Relaxed crystal structures

Ti4Ta2Ge5 (Ibam), relaxed in r2SCAN:
{"group": "Ibam", "cell": {"a": 7.945, "b": 16.988, "c": 5.298}, "sites": [["Ti", "8j", 0.1129, 0.143, 0], ["Ti", "8j", 0.2432, 0.4354, 0], ["Ta", "8g", 0, 0.31, 0.25], ["Ge", "4a", 0, 0, 0.25], ["Ge", "8j", 0.0993, 0.5647, 0], ["Ge", "8j", 0.1997, 0.7893, 0]]}

Ti4TaAl3 (P4/mmm), relaxed in r2SCAN:
{"group": "P4/mmm", "cell": {"a": 4.09, "c": 7.848}, "sites": [["Ti", "4i", 0, 0.5, 0.252], ["Ta", "1a", 0, 0, 0], ["Al", "1b", 0, 0, 0.5], ["Al", "1c", 0.5, 0.5, 0], ["Al", "1d", 0.5, 0.5, 0.5]]}

Ti3Ta2C4 (C2/m), relaxed in r2SCAN:
{"group": "C2/m", "cell": {"a": 10.364, "b": 3.104, "c": 7.631, "beta": 121.42}, "sites": [["Ti", "2a", 0, 0, 0], ["Ta", "4i", 0.2016, 0, 0.8026], ["Ti", "4i", 0.3911, 0, 0.6142], ["C", "4i", 0.204, 0, 0.3035], ["C", "4i", 0.4013, 0, 0.1003]]}

TiTaB3 (Cmcm), relaxed in r2SCAN:
{"group": "Cmcm", "cell": {"a": 3.259, "b": 19.193, "c": 3.077}, "sites": [["Ti", "4c", 0, 0.0681, 0.25], ["Ta", "4c", 0, 0.7974, 0.25], ["B", "4c", 0, 0.3868, 0.25], ["B", "4c", 0, 0.4774, 0.25], ["B", "4c", 0, 0.6626, 0.25]]}
